Relaxed structures from a DFT study of a Ga dangling bond (backed by three N) near the interface of Si3N4 on the polar faces of GaN

They can include metastable forms and reference structures, such as a clean host or a free molecule. Learned potentials proposed many of the starting structures, and made any amorphous part.

A reaction's end (Ga75H22N146Si50, charge +1), relaxed in HSE06:
293
Lattice="11.4786 0 0 -0.4415 11.4701 0 -0.2932 -0.2245 23.9293" pbc="T T T"
H 7.228 10.304 0.026
N 10.161 1.233 0.447
N 0.029 6.631 0.541
N 9.184 4.406 0.687
N 6.993 1.966 0.825
N 3.84 2.714 0.845
N 0.762 3.567 0.839
N 6.131 4.982 0.768
N 2.166 8.858 0.841
N 10.537 9.637 0.791
N 4.304 11.089 0.782
N 1.686 0.433 0.868
N 3.055 5.776 0.89
N 8.304 7.357 0.929
N 5.263 8.079 0.902
N 7.413 10.403 1.012
Ga 8.739 2.501 1.251
Ga 10.133 7.84 1.349
Ga 9.228 10.972 1.314
Ga 0.402 1.682 1.361
Ga 5.69 3.175 1.413
Ga 10.951 4.877 1.415
Ga 4.753 6.262 1.418
Ga 1.779 7.03 1.366
Ga 0.839 10.182 1.394
Ga 6.528 0.271 1.454
Ga 3.377 0.902 1.457
Ga 2.582 4.082 1.469
Ga 7.846 5.562 1.458
Ga 3.916 9.338 1.496
Ga 6.998 8.614 1.561
N 0.351 1.741 3.343
N 8.796 2.505 3.273
N 10.964 4.832 3.338
N 10.103 7.844 3.313
N 9.216 10.937 3.297
N 6.53 0.193 3.41
N 3.474 0.946 3.413
N 5.65 3.261 3.377
N 2.568 3.998 3.414
N 7.873 5.548 3.381
N 4.814 6.316 3.39
N 1.688 7.088 3.354
N 3.908 9.363 3.418
N 0.811 10.121 3.37
N 7.001 8.61 3.467
Ga 1.68 0.45 3.98
Ga 10.086 1.234 3.986
Ga 7.012 1.996 3.95
Ga 3.899 2.732 4.029
Ga 0.798 3.511 3.992
Ga 9.209 4.267 3.979
Ga 6.101 5.03 4.018
Ga 3.022 5.806 3.974
Ga -0.056 6.6 4.013
Ga 8.349 7.332 4.015
Ga 2.119 8.858 4.016
Ga 10.524 9.644 3.97
Ga 7.454 10.424 4.004
Ga 5.229 8.081 4.056
Ga 4.342 11.155 4.058
N 7.005 1.984 5.93
N 9.211 4.272 5.935
N 3.019 5.802 5.947
N 10.518 9.641 5.933
N 1.684 0.454 5.968
N 10.084 1.218 5.954
N 3.898 2.737 5.99
N 0.803 3.511 5.952
N 6.112 5.03 5.964
N -0.071 6.58 5.964
N 8.338 7.34 5.96
N 5.226 8.089 5.994
N 2.128 8.867 5.967
N 7.451 10.408 5.96
N 4.34 11.155 6.011
Ga 6.564 0.206 6.586
Ga 3.443 0.96 6.616
Ga 0.367 1.733 6.6
Ga 8.759 2.491 6.578
Ga 5.675 3.242 6.58
Ga 2.569 4.024 6.586
Ga 10.973 4.788 6.585
Ga 7.881 5.55 6.561
Ga 4.78 6.294 6.595
Ga 1.707 7.078 6.586
Ga 10.097 7.872 6.596
Ga 7.001 8.62 6.575
Ga 3.891 9.359 6.6
Ga 0.8 10.137 6.595
Ga 9.211 10.906 6.605
N 8.752 2.495 8.538
N 5.669 3.235 8.542
N 10.987 4.787 8.542
N 7.875 5.56 8.504
N 4.784 6.279 8.549
N 1.712 7.081 8.534
N 6.993 8.623 8.525
N 3.889 9.34 8.547
N 6.555 0.191 8.557
N 3.443 0.956 8.611
N 0.369 1.733 8.578
N 2.57 4.019 8.556
N 10.101 7.894 8.55
N 0.802 10.124 8.57
N 9.209 10.903 8.574
Ga 9.201 4.298 9.125
Ga -0.059 6.595 9.134
Ga 8.329 7.347 9.119
Ga 5.235 8.068 9.136
Ga 4.347 11.109 9.13
Ga 1.651 0.421 9.203
Ga 10.072 1.224 9.186
Ga 6.993 1.976 9.182
Ga 3.902 2.775 9.171
Ga 0.824 3.514 9.229
Ga 6.128 5.016 9.156
Ga 3.009 5.801 9.196
Ga 2.127 8.85 9.209
Ga 7.442 10.39 9.192
Ga 10.534 9.664 9.275
N 8.338 7.369 11.036
N 10.056 1.236 11.132
N 9.196 4.335 11.053
N 6.135 4.971 11.116
N 3.003 5.795 11.148
N -0.063 6.629 11.057
N 5.244 8.035 11.077
N 4.301 11.066 11.109
N 1.667 0.399 11.207
N 6.991 1.96 11.156
N 3.897 2.749 11.181
N 0.827 3.522 11.232
N 2.141 8.828 11.172
N 7.416 10.394 11.172
N 10.547 9.731 11.316
Ga 3.447 0.93 11.437
Ga 6.488 0.172 11.742
Ga 8.776 2.563 11.698
Ga 10.956 4.865 11.652
Ga 7.871 5.616 11.72
Ga 4.796 6.242 11.712
Ga 10.083 7.884 11.733
Ga 6.996 8.576 11.707
Ga 0.335 1.715 11.833
Ga 5.681 3.211 11.784
Ga 1.667 7.046 11.816
Ga 3.923 9.246 11.752
Ga 2.586 4.062 11.93
Ga 9.126 10.992 11.861
Ga 0.912 10.077 12.005
H 0.268 1.494 13.378
H 3.291 1.447 13.55
N 6.095 0.097 13.583
H 3.439 0.701 13.578
N 8.959 2.94 13.55
N 10.803 5.194 13.586
N 8.086 5.761 13.636
N 5.012 6.089 13.608
N 9.992 7.807 13.629
N 6.982 8.267 13.595
N 1.396 7.139 13.739
N 4.063 8.67 13.741
N 2.964 4.241 13.803
N 9.03 -0.009 13.938
N 5.592 3.127 13.905
H -0.009 4.531 14.01
N 1.59 9.832 13.954
H 6.564 3.406 14.086
Si 9.165 4.565 14.082
H 4.271 9.597 14.136
Si 8.4 7.406 14.156
Si 5.499 7.596 14.201
Si -0.221 6.832 14.269
Si 4.558 4.646 14.378
H 0.47 2.654 14.472
Si 2.387 8.335 14.486
H 9.323 10.958 14.488
Si 6.968 11.181 14.633
Si 5.719 1.395 14.698
Si 8.889 1.71 14.72
N 0.569 3.403 15.156
N 7.332 1.375 15.347
Si 2.185 3.913 15.287
Si 0.911 10.593 15.264
N 1.554 0.798 15.524
N 9.219 4.313 15.746
N 10.69 10.651 15.677
N 4.692 0.495 15.928
N 10.143 1.835 15.907
N 3.38 2.742 15.859
N 5.697 7.645 15.908
N 8.469 7.851 15.859
N 6.587 10.171 15.925
N -0.39 6.782 16.014
N 4.7 4.838 16.102
Si 10.634 3.462 16.18
N 2.812 8.038 16.17
Si -0.07 0.801 16.298
Si 3.04 1.185 16.317
H 9.047 5.094 16.364
N 1.952 5.261 16.403
Si 7.041 8.584 16.445
Si 9.806 7.576 16.902
Si 4.382 7.928 16.905
N 1.293 10.013 16.895
Si 5.285 10.864 16.939
Si 4.538 3.352 17.006
H 6.454 2.095 17.118
Si 3.439 5.402 17.217
Si 0.494 5.753 17.16
Si -0.359 10.19 17.301
N 4.246 9.579 17.519
N 11.081 4.214 17.618
Si 2.515 9.157 17.608
N 5.695 2.373 17.742
H 6.818 6.046 17.846
N 2.593 1.36 17.947
N 10.3 8.911 17.935
N -0.128 0.307 18.009
N 9.406 6.425 18.093
N 4.063 6.705 18.109
N 6.845 0.123 18.183
N 3.492 4.008 18.211
N 7.083 8.773 18.154
H 2.052 0.617 18.362
N 0.608 6.751 18.588
H 8.736 2.145 18.72
Si 7.935 5.988 18.804
Si 7.372 10.364 18.887
Si 2.682 2.733 18.96
N 9.668 2.208 19.116
Si 10.071 3.89 19.057
Si 5.898 1.279 19.172
N 8.364 4.423 19.347
N 2.116 8.846 19.337
Si 10.376 0.683 19.426
Si 10.574 6.513 19.38
N 8.984 10.674 19.496
Si 10.111 9.296 19.639
Si 6.508 8.124 19.723
Si 4.282 6.277 19.834
Si 1.607 7.265 19.943
N 4.983 -0.073 19.96
N 1.314 3.031 19.983
N 3.841 2.284 20.117
N 10.942 4.979 20.079
N 5.431 4.9 20.181
N 7.503 6.858 20.25
N 2.569 5.862 20.274
N 9.899 7.774 20.318
N 4.901 7.925 20.274
N 6.647 9.752 20.322
N 6.411 2.477 20.379
Si 7.118 4.046 20.447
N 2.145 0.32 20.51
Si 1.134 4.66 20.623
N -0.021 9.89 20.583
Si 1.724 10.063 20.58
Si 3.779 0.725 20.809
Si 4.907 3.361 20.77
Si 4.788 9.736 20.809
N 10.997 0.932 21.143
Si 1.137 1.598 21.064
H -0.38 10.699 21.103
N 0.697 7.361 21.549
Si 8.696 7.37 21.472
H 0.151 8.22 21.498
N 3.146 9.888 21.672
Si 7.269 10.09 21.921
N 8.375 0.277 22.152
N 7.366 4.305 22.181
N 0.777 4.829 22.329
N 8.206 8.739 22.324
N 4.519 3.63 22.422
N 9.548 6.024 22.361
N 5.536 10.145 22.405
H 7.569 0.824 22.471
N 4.079 0.936 22.482
Si 9.81 1.256 22.509
N 1.679 2.3 22.547
N 10.125 3.031 22.527
H 5.488 6.117 22.57
Si -0.166 6.233 22.646
Si 8.973 4.395 22.842
Si 5.788 4.72 22.947
Si 0.381 3.351 23.047
Si 4.058 10.826 22.962
Si 3.43 2.403 23.053
H 10.176 9.395 23.702
H 7.959 7.29 23.85
H 5.009 7.907 23.814
H 1.929 8.636 23.75
